Relaxed structures from a DFT study of the C11b MoSi2(110) / 3 atomic planes of N-terminated rock-salt TiN(111) / C11b MoSi2(110) junction

They can include metastable forms and reference structures, such as a clean host or a free molecule. Learned potentials proposed many of the starting structures, and made any amorphous part.

The stack (30 Mo, 14 N, 60 Si and 7 Ti atoms), relaxed in r2SCAN under constraints:
111
Lattice="7.8514 0 0 -3.9257 6.8136 0 0 0 37" pbc="T T F"
Si 1.292 0 6.5
Mo 3.926 0 6.5
Si 6.559 0 6.5
Mo 0 2.271 6.5
Si 2.634 2.271 6.5
Si 5.218 2.271 6.5
Si -1.292 4.542 6.5
Si 1.292 4.542 6.5
Mo 3.926 4.542 6.5
Mo 0 0 8.761
Si 2.634 0 8.761
Si 5.218 0 8.761
Si -1.292 2.271 8.761
Si 1.292 2.271 8.761
Mo 3.926 2.271 8.761
Mo 0 4.542 8.761
Si 2.634 4.542 8.761
Si 5.218 4.542 8.761
Mo 3.927 0.014 11.027
Mo 0 2.27 11.018
Si 2.641 2.273 11.011
Si 5.211 2.27 11.013
Si -1.288 4.546 11.023
Si 1.296 4.547 11.023
Mo 3.925 4.529 11.029
Si -2.639 6.809 11.021
Si 2.63 6.81 11.017
Si -1.304 2.277 13.222
Si 1.308 2.263 13.22
Mo 3.926 2.279 13.336
Si 2.645 4.547 13.321
Mo 0.002 4.572 13.274
Si 5.216 4.553 13.283
Si -1.294 6.809 13.272
Si 1.289 6.812 13.313
Mo 3.922 6.784 13.267
Mo 0.003 2.263 15.33
Si 2.529 2.146 15.534
Si 5.318 2.378 15.529
Si -1.201 4.539 15.535
Si -2.716 6.807 15.518
Si 6.453 0.115 15.589
Si 1.381 4.447 15.579
Mo 0.023 6.781 15.627
Mo 3.892 4.57 15.726
N 2.9 1.327 17.123
N 4.984 3.144 17.144
N -0.606 5.22 17.136
N 5.612 0.249 17.213
N 2.206 4.308 17.23
N -3.287 6.159 17.15
N -0.044 2.281 17.457
Ti 1.093 0.97 18.332
Ti -2.248 4.846 18.332
Ti 6.172 1.965 18.414
Ti 3.354 2.954 18.361
Ti 0.57 3.857 18.385
Ti 2.832 5.841 18.412
Ti -0.001 6.812 18.373
N 3.968 4.53 19.289
N 1.718 2.503 19.515
N -1.688 6.562 19.532
N 7.212 0.652 19.595
N 4.53 1.591 19.61
N -1.059 3.667 19.602
N 1.024 5.483 19.623
Mo 0.032 2.241 21.019
Mo 3.901 0.03 21.118
Si 6.64 0.004 21.227
Si 5.125 2.272 21.21
Si 2.543 2.364 21.167
Si -1.394 4.433 21.216
Si 1.395 4.664 21.211
Si -2.529 6.696 21.156
Mo 3.922 4.547 21.416
Si 1.279 2.264 23.424
Mo -0.001 4.532 23.409
Si -1.29 6.812 23.432
Mo 0.003 0.026 23.478
Si 5.219 0.002 23.473
Mo 3.922 2.238 23.471
Si -1.292 2.257 23.462
Si 2.616 4.547 23.526
Si 5.228 4.534 23.523
Si 1.295 0.001 25.729
Si 6.564 0.002 25.724
Mo 0 2.282 25.716
Si 2.629 2.264 25.723
Si 5.212 2.265 25.722
Si -1.287 4.54 25.732
Si 1.283 4.537 25.735
Mo 3.924 4.541 25.727
Mo -0.002 6.797 25.718
Si -1.293 2.269 27.984
Si 1.291 2.269 27.984
Mo 3.925 2.269 27.984
Mo -0.001 4.54 27.984
Si 2.633 4.54 27.984
Si 5.217 4.54 27.984
Si -1.293 6.811 27.984
Si 1.291 6.811 27.984
Mo 3.925 6.811 27.984
Mo -0.001 2.269 30.245
Si 2.633 2.269 30.245
Si 5.217 2.269 30.245
Si -1.293 4.54 30.245
Si 1.291 4.54 30.245
Mo 3.925 4.54 30.245
Si -2.635 6.811 30.245
Mo -0.001 6.811 30.245
Si 2.633 6.811 30.245

The stack (30 Mo, 14 N, 60 Si and 7 Ti atoms), relaxed in r2SCAN under constraints:
111
Lattice="7.8514 0 0 -3.9257 6.8136 0 0 0 37" pbc="T T F"
Si 1.292 0 6.5
Mo 3.926 0 6.5
Si 6.559 0 6.5
Mo 0 2.271 6.5
Si 2.634 2.271 6.5
Si 5.218 2.271 6.5
Si -1.292 4.542 6.5
Si 1.292 4.542 6.5
Mo 3.926 4.542 6.5
Mo 0 0 8.761
Si 2.634 0 8.761
Si 5.218 0 8.761
Si -1.292 2.271 8.761
Si 1.292 2.271 8.761
Mo 3.926 2.271 8.761
Mo 0 4.542 8.761
Si 2.634 4.542 8.761
Si 5.218 4.542 8.761
Si 1.286 0 11.013
Si 6.567 0.003 11.013
Mo -0.001 2.258 11.025
Si 2.638 2.274 11.027
Si 5.221 2.276 11.026
Si -1.297 4.537 11.02
Si 1.287 4.537 11.023
Mo 3.927 4.556 11.024
Mo -0.001 6.812 11.012
Si 2.62 0.005 13.222
Si 1.31 6.809 13.212
Mo 0 0.009 13.33
Si -1.281 2.277 13.331
Si 1.29 2.28 13.291
Mo 3.927 2.295 13.269
Mo -0.004 4.515 13.263
Si 2.632 4.534 13.278
Si 5.21 4.54 13.318
Mo 0.009 6.802 15.322
Si 1.389 0.107 15.538
Si 1.214 4.528 15.511
Si 2.532 6.712 15.511
Si 5.306 2.189 15.6
Si 2.726 2.262 15.556
Mo 3.933 4.515 15.612
Si -1.404 4.653 15.583
Mo -0.037 2.316 15.722
N 1.054 0.883 17.138
N 3.301 2.948 17.146
N 2.921 5.887 17.09
N 0.654 3.866 17.171
N -2.195 4.805 17.217
N 6.134 2.047 17.26
N 3.881 0.086 17.419
Ti 1.138 5.545 18.186
Ti 7.299 0.672 18.355
Ti 4.481 1.626 18.42
Ti -1.08 3.59 18.405
Ti 3.923 4.592 18.422
Ti -1.651 6.466 18.356
Ti 1.751 2.671 18.45
N 2.249 4.293 19.316
N 0.066 2.197 19.506
N -3.372 6.26 19.542
N 5.566 0.323 19.557
N 5.151 3.362 19.614
N -0.629 5.177 19.632
N 2.92 1.29 19.652
Mo 6.247 1.926 21.03
Mo -1.643 6.534 21.145
Si 0.908 2.043 21.173
Si 3.511 1.969 21.239
Si 4.832 4.135 21.228
Si -0.23 4.354 21.211
Si 3.683 6.394 21.171
Si 1.098 6.486 21.18
Mo 2.292 4.228 21.433
Si -0.352 1.957 23.43
Mo -1.626 4.224 23.419
Si -2.916 6.506 23.434
Mo 2.294 1.935 23.488
Si 4.936 1.948 23.465
Si 0.988 4.243 23.534
Si 3.604 4.225 23.534
Si -0.33 6.512 23.462
Mo 2.3 6.531 23.489
Si 1 1.956 25.729
Si 3.586 1.957 25.727
Mo 6.223 1.974 25.728
Si -0.343 4.231 25.737
Mo 2.297 4.234 25.74
Si 4.937 4.233 25.737
Mo -1.63 6.49 25.728
Si 1.008 6.508 25.727
Si 3.593 6.508 25.728
Si -0.337 1.961 27.991
Mo 2.297 1.961 27.991
Si 4.931 1.961 27.991
Mo -1.629 4.232 27.991
Si 1.005 4.232 27.991
Si 3.589 4.232 27.991
Si -2.921 6.503 27.991
Si -0.337 6.503 27.991
Mo 2.297 6.503 27.991
Si 1.005 1.961 30.252
Si 3.589 1.961 30.252
Mo 6.223 1.961 30.252
Si -0.337 4.232 30.252
Mo 2.297 4.232 30.252
Si 4.931 4.232 30.252
Mo -1.629 6.503 30.252
Si 1.005 6.503 30.252
Si 3.589 6.503 30.252

The stack (30 Mo, 14 N, 60 Si and 7 Ti atoms), relaxed in r2SCAN under constraints:
111
Lattice="7.8514 0 0 -3.9257 6.8136 0 0 0 37" pbc="T T F"
Si 1.292 0 6.5
Mo 3.926 0 6.5
Si 6.559 0 6.5
Mo 0 2.271 6.5
Si 2.634 2.271 6.5
Si 5.218 2.271 6.5
Si -1.292 4.542 6.5
Si 1.292 4.542 6.5
Mo 3.926 4.542 6.5
Mo 0 0 8.761
Si 2.634 0 8.761
Si 5.218 0 8.761
Si -1.292 2.271 8.761
Si 1.292 2.271 8.761
Mo 3.926 2.271 8.761
Mo 0 4.542 8.761
Si 2.634 4.542 8.761
Si 5.218 4.542 8.761
Mo 3.926 0.001 11.017
Si 6.568 0.001 11.013
Mo 0 2.259 11.026
Si 2.637 2.274 11.022
Si 5.221 2.276 11.019
Si -1.295 4.54 11.02
Si 1.287 4.539 11.021
Mo 3.926 4.554 11.026
Si -2.64 6.812 11.015
Si 2.619 0.009 13.23
Si 1.31 6.802 13.22
Mo 0.002 0.003 13.329
Si -1.275 2.273 13.309
Si 1.288 2.281 13.279
Mo 3.93 2.301 13.276
Mo -0.004 4.515 13.266
Si 2.63 4.536 13.276
Si 5.214 4.545 13.311
Mo 3.93 0.007 15.333
Si 5.322 2.181 15.541
Si 2.693 2.269 15.513
Si 1.202 4.538 15.538
Si 2.537 6.678 15.54
Si 1.386 0.105 15.571
Mo 3.941 4.515 15.635
Si -1.402 4.655 15.58
Mo -0.034 2.302 15.693
N 3.261 2.967 17.106
N 1.062 0.881 17.178
N 6.181 2.029 17.202
N 0.617 3.903 17.163
N -2.251 4.769 17.204
N 2.884 5.869 17.153
N -0.068 6.72 17.424
Ti 4.412 1.574 18.17
Ti 1.647 2.543 18.347
Ti -1.119 3.59 18.32
Ti 7.276 0.641 18.373
Ti 3.893 4.506 18.427
Ti 1.128 5.553 18.399
Ti -1.637 6.521 18.577
N 2.842 1.376 19.323
N 5.025 3.327 19.542
N -3.407 6.067 19.544
N 5.637 0.401 19.569
N -0.11 2.227 19.594
N 2.157 4.193 19.583
N -0.486 5.129 19.641
Mo -1.166 3.581 21.111
Mo 2.809 5.793 21.053
Si 5.314 1.177 21.176
Si 0.237 1.418 21.207
Si 4.176 3.441 21.166
Si 1.573 3.558 21.208
Si 0.081 5.827 21.233
Si -2.548 5.915 21.206
Mo 2.77 1.276 21.414
Mo 6.698 1.279 23.418
Si 5.412 3.551 23.436
Si 4.049 5.823 23.437
Si 1.464 1.294 23.527
Si 4.081 1.273 23.516
Si 0.145 3.56 23.471
Mo 2.778 3.581 23.481
Mo -1.156 5.795 23.471
Si 1.486 5.815 23.468
Si 0.132 1.281 25.733
Mo 2.774 1.281 25.73
Si 5.415 1.284 25.732
Mo -1.152 3.542 25.721
Si 1.488 3.557 25.725
Si 4.07 3.556 25.727
Si -2.447 5.82 25.728
Si 0.137 5.822 25.725
Mo 2.775 5.837 25.721
Si 1.482 1.282 27.986
Si 4.067 1.282 27.986
Mo 6.7 1.282 27.986
Si 0.141 3.553 27.986
Mo 2.775 3.553 27.986
Si 5.408 3.553 27.986
Mo -1.151 5.825 27.986
Si 1.482 5.825 27.986
Si 4.067 5.825 27.986
Si 0.141 1.282 30.247
Mo 2.775 1.282 30.247
Si 5.408 1.282 30.247
Mo -1.151 3.553 30.247
Si 1.482 3.553 30.247
Si 4.067 3.553 30.247
Si -2.443 5.825 30.247
Si 0.141 5.825 30.247
Mo 2.775 5.825 30.247

The stack (29 Mo, 14 N, 58 Si and 7 Ti atoms), relaxed in r2SCAN under constraints:
108
Lattice="7.8514 0 0 -3.9257 6.8136 0 0 0 37" pbc="T T F"
Si 1.292 0 6.5
Mo 3.926 0 6.5
Si 6.559 0 6.5
Mo 0 2.271 6.5
Si 2.634 2.271 6.5
Si 5.218 2.271 6.5
Si -1.292 4.542 6.5
Si 1.292 4.542 6.5
Mo 3.926 4.542 6.5
Mo 0 0 8.761
Si 2.634 0 8.761
Si 5.218 0 8.761
Si -1.292 2.271 8.761
Si 1.292 2.271 8.761
Mo 3.926 2.271 8.761
Mo 0 4.542 8.761
Si 2.634 4.542 8.761
Si 5.218 4.542 8.761
Si 1.295 0.004 11.023
Si 6.564 0.003 11.023
Mo 0.001 2.286 11.028
Si 2.629 2.267 11.017
Si 5.212 2.266 11.02
Si -1.285 4.544 11.01
Si 1.286 4.542 11.012
Mo 3.925 4.541 11.018
Mo -0.001 6.799 11.03
Si 2.621 4.543 13.221
Si 5.237 4.536 13.22
Mo 0.004 0.029 13.273
Si 2.64 0.005 13.324
Si 5.215 0.01 13.284
Mo 3.92 2.241 13.266
Si -1.293 2.271 13.272
Si 1.29 2.268 13.32
Mo 0.001 4.549 13.339
Mo 3.924 4.531 15.329
Si 6.653 0.002 15.524
Si 5.127 2.252 15.501
Si -1.393 4.444 15.533
Si 1.395 4.652 15.533
Mo 0.02 2.244 15.633
Si 2.522 2.397 15.607
Si -2.554 6.714 15.606
Mo 3.91 0.041 15.726
N 7.211 0.688 17.148
N -1.02 3.631 17.098
N 4.528 1.627 17.175
N 1.075 5.409 17.174
N 1.674 2.541 17.252
N -1.749 6.592 17.252
N 3.792 4.585 17.433
Ti 5 3.388 18.087
Ti 5.563 0.224 18.168
Ti 0.093 2.256 18.376
Ti -0.541 5.286 18.424
Ti 2.697 1.293 18.454
Ti -3.324 6.104 18.522
Ti 2.2 4.245 18.601
N -2.203 4.673 19.527
N 4.053 0.156 19.629
N 3.52 2.866 19.614
N 0.332 3.8 19.563
N 2.796 6.079 19.559
N 0.946 0.994 19.699
N 6.11 1.946 20.041
Si 7.266 0.592 20.627
Si 4.357 1.601 20.622
Si -1.142 3.639 20.58
Mo -1.612 6.385 20.649
Mo 1.16 5.358 20.78
Si 3.066 3.753 21.116
Mo 3.213 1.953 22.92
Mo -0.804 4.245 22.937
Si 4.502 4.322 22.867
Si 0.505 6.566 22.891
Si 0.475 1.995 22.971
Si 5.772 2.01 23.046
Si 1.72 4.173 22.998
Si -2.132 6.619 23.042
Mo 3.146 6.615 22.958
Mo 3.125 4.27 25.137
Mo -0.788 2.01 25.216
Si 1.834 1.993 25.207
Si 4.423 2.004 25.191
Si -2.092 4.278 25.19
Si 0.493 4.276 25.218
Si -3.431 6.54 25.208
Mo -0.791 6.537 25.191
Si 1.826 6.548 25.168
Si 0.497 2.002 27.456
Mo 3.13 2.002 27.456
Si 5.764 2.002 27.456
Mo -0.796 4.273 27.456
Si 1.838 4.273 27.456
Si 4.422 4.273 27.456
Si -2.088 6.545 27.456
Si 0.497 6.545 27.456
Mo 3.13 6.545 27.456
Mo -0.796 2.002 29.717
Si 1.838 2.002 29.717
Si 4.422 2.002 29.717
Si -2.088 4.273 29.717
Si 0.497 4.273 29.717
Mo 3.13 4.273 29.717
Si -3.429 6.545 29.717
Mo -0.796 6.545 29.717
Si 1.838 6.545 29.717

The stack (29 Mo, 14 N, 58 Si and 7 Ti atoms), relaxed in r2SCAN under constraints:
108
Lattice="7.8514 0 0 -3.9257 6.8136 0 0 0 37" pbc="T T F"
Si 1.292 0 6.5
Mo 3.926 0 6.5
Si 6.559 0 6.5
Mo 0 2.271 6.5
Si 2.634 2.271 6.5
Si 5.218 2.271 6.5
Si -1.292 4.542 6.5
Si 1.292 4.542 6.5
Mo 3.926 4.542 6.5
Mo 0 0 8.761
Si 2.634 0 8.761
Si 5.218 0 8.761
Si -1.292 2.271 8.761
Si 1.292 2.271 8.761
Mo 3.926 2.271 8.761
Mo 0 4.542 8.761
Si 2.634 4.542 8.761
Si 5.218 4.542 8.761
Si 1.295 0.004 11.018
Si 6.563 0.002 11.015
Mo 0 2.283 11.03
Si 2.63 2.27 11.016
Si 5.212 2.268 11.026
Si -1.284 4.542 11.011
Si 1.287 4.54 11.018
Mo 3.926 4.541 11.02
Mo 0.001 6.801 11.026
Si 2.626 4.549 13.244
Si 5.232 4.532 13.226
Mo 0.009 0.02 13.272
Si 2.655 0.002 13.292
Si 5.216 0.007 13.272
Mo 3.92 2.244 13.271
Si -1.296 2.261 13.287
Si 1.29 2.274 13.31
Mo 0.004 4.551 13.335
Mo 3.933 4.555 15.364
Si 5.126 2.278 15.524
Si -1.39 4.402 15.535
Si -2.541 6.756 15.48
Si 2.686 6.804 15.507
Mo -0.026 2.248 15.588
Si 2.489 2.391 15.64
Si 1.385 4.6 15.556
Mo 3.901 0.025 15.704
N 7.141 0.711 17.122
N 4.605 1.622 17.177
N -0.99 3.584 17.162
N 1.086 5.377 17.163
N -1.643 6.622 17.18
N 1.703 2.497 17.368
N 3.801 4.456 17.483
Ti -3.335 6.144 17.984
Ti 5.588 0.197 18.217
Ti 2.965 1.32 18.302
Ti -0.603 5.207 18.271
Ti 5.086 3.347 18.402
Ti -0.058 2.309 18.487
Ti 2.253 4.046 18.598
N -2.242 5.08 19.52
N 0.819 0.746 19.581
N 0.456 3.992 19.613
N 3.454 2.736 19.677
N 6.068 1.588 19.859
N 2.468 5.787 19.91
N -0.254 6.797 20.048
Si -2.053 6.533 20.589
Si 7.232 0.399 20.657
Si 4.411 1.597 20.701
Si 0.889 5.312 20.737
Mo -1.277 3.44 20.871
Mo 4.195 4.33 20.876
Si -0.636 2.207 22.886
Mo -3.329 6.772 22.881
Mo 4.508 2.221 23.026
Si 1.864 2.26 23.006
Si -2.069 4.536 23.015
Si 3.094 4.494 23.037
Si 1.834 6.8 22.993
Si 3.18 0.02 23.062
Mo 0.539 4.584 23.053
Mo 0.552 2.238 25.237
Si 5.8 2.243 25.221
Si 3.189 2.257 25.237
Mo 4.488 4.535 25.239
Si 3.194 6.785 25.227
Si -0.746 4.521 25.255
Si 1.851 4.516 25.259
Si -2.07 6.799 25.252
Mo 0.57 6.792 25.256
Si -0.733 2.25 27.505
Si 1.851 2.25 27.505
Mo 4.484 2.25 27.505
Si -2.075 4.521 27.505
Mo 0.559 4.521 27.505
Si 3.192 4.521 27.505
Mo -3.367 6.792 27.505
Si -0.733 6.792 27.505
Si 1.851 6.792 27.505
Mo 0.559 2.25 29.766
Si 3.192 2.25 29.766
Si 5.776 2.25 29.766
Si -0.733 4.521 29.766
Si 1.851 4.521 29.766
Mo 4.484 4.521 29.766
Si -2.075 6.792 29.766
Mo 0.559 6.792 29.766
Si 3.192 6.792 29.766

One of the parted halves (15 Mo, 14 N, 30 Si and 7 Ti atoms), relaxed in r2SCAN with the first 18 atoms held:
66
Lattice="7.8514 0 0 -3.9257 6.8136 0 0 0 37" pbc="T T F"
Si 1.292 0 6.5
Mo 3.926 0 6.5
Si 6.559 0 6.5
Mo 0 2.271 6.5
Si 2.634 2.271 6.5
Si 5.218 2.271 6.5
Si -1.292 4.542 6.5
Si 1.292 4.542 6.5
Mo 3.926 4.542 6.5
Mo 0 0 8.761
Si 2.634 0 8.761
Si 5.218 0 8.761
Si -1.292 2.271 8.761
Si 1.292 2.271 8.761
Mo 3.926 2.271 8.761
Mo 0 4.542 8.761
Si 2.634 4.542 8.761
Si 5.218 4.542 8.761
Si 1.291 0 11.01
Mo 3.929 0.004 11.004
Si 6.544 0.002 11.029
Mo 0.004 2.263 11.001
Si 2.635 2.278 11.024
Si 5.227 2.275 11.037
Si -1.298 4.534 11.045
Si 1.296 4.54 11.025
Mo 3.922 4.545 11.017
Si 2.642 0.021 13.21
Mo -0.039 4.532 13.242
Mo 7.826 0.012 13.272
Si -1.309 2.274 13.344
Si 1.306 2.304 13.255
Mo 3.96 2.284 13.302
Si 2.602 4.532 13.311
Si -2.608 4.551 13.3
Si 1.284 6.776 13.313
Mo 3.838 0.044 15.428
Si -2.522 6.805 15.388
Mo 0.161 2.273 15.543
Mo 3.854 4.584 15.476
Si 2.637 2.236 15.56
Si 5.245 2.29 15.571
Si -1.075 4.644 15.611
Si 2.831 6.706 15.58
Si 1.451 4.402 16.1
N 5.682 0.859 16.494
N 5.641 3.683 16.571
N -3.586 6.406 16.734
N 0.089 5.228 16.915
N 3.184 1.545 17.066
N 0.412 2.51 17.391
N 2.646 4.294 17.364
Ti 4.345 0.175 18.347
Ti -1.739 4.901 18.545
Ti 1.55 1.186 18.582
Ti 3.711 3.01 18.624
Ti 3.311 5.872 18.618
Ti -1.149 2.083 18.66
Ti 1.048 4.028 18.838
N -1.246 6.576 19.096
N 4.949 1.724 19.186
N 4.456 4.625 19.327
N 1.56 5.78 19.278
N -0.115 0.754 19.355
N -0.712 3.722 19.495
N 2.15 2.664 19.569

One of the parted halves (15 Mo and 30 Si atoms), relaxed in r2SCAN with the first 18 atoms held:
45
Lattice="7.8514 0 0 -3.9257 6.8136 0 0 0 37" pbc="T T F"
Si -1.293 2.269 27.984
Si 1.291 2.269 27.984
Mo 3.925 2.269 27.984
Mo -0.001 4.54 27.984
Si 2.633 4.54 27.984
Si 5.217 4.54 27.984
Si -1.293 6.811 27.984
Si 1.291 6.811 27.984
Mo 3.925 6.811 27.984
Mo -0.001 2.269 30.245
Si 2.633 2.269 30.245
Si 5.217 2.269 30.245
Si -1.293 4.54 30.245
Si 1.291 4.54 30.245
Mo 3.925 4.54 30.245
Si -2.635 6.811 30.245
Mo -0.001 6.811 30.245
Si 2.633 6.811 30.245
Si 2.649 2.27 21.212
Si 5.203 2.27 21.212
Si -1.277 4.541 21.211
Si 1.277 4.541 21.212
Si -2.649 6.812 21.211
Si 2.649 6.813 21.212
Mo 0 2.27 21.3
Mo 3.925 4.541 21.3
Mo 0 6.813 21.299
Si -1.289 2.27 23.443
Si 1.288 2.27 23.443
Si 2.637 4.541 23.443
Si 5.214 4.541 23.443
Si -1.289 6.812 23.443
Si 1.288 6.812 23.443
Mo 3.925 2.27 23.489
Mo 0 4.541 23.489
Mo 3.925 6.812 23.489
Mo -0.001 2.269 25.735
Si 2.626 2.269 25.721
Si 5.225 2.269 25.721
Si -1.3 4.54 25.721
Si 1.299 4.54 25.721
Mo 3.925 4.54 25.735
Si -2.627 6.812 25.721
Mo -0.001 6.812 25.735
Si 2.625 6.812 25.721
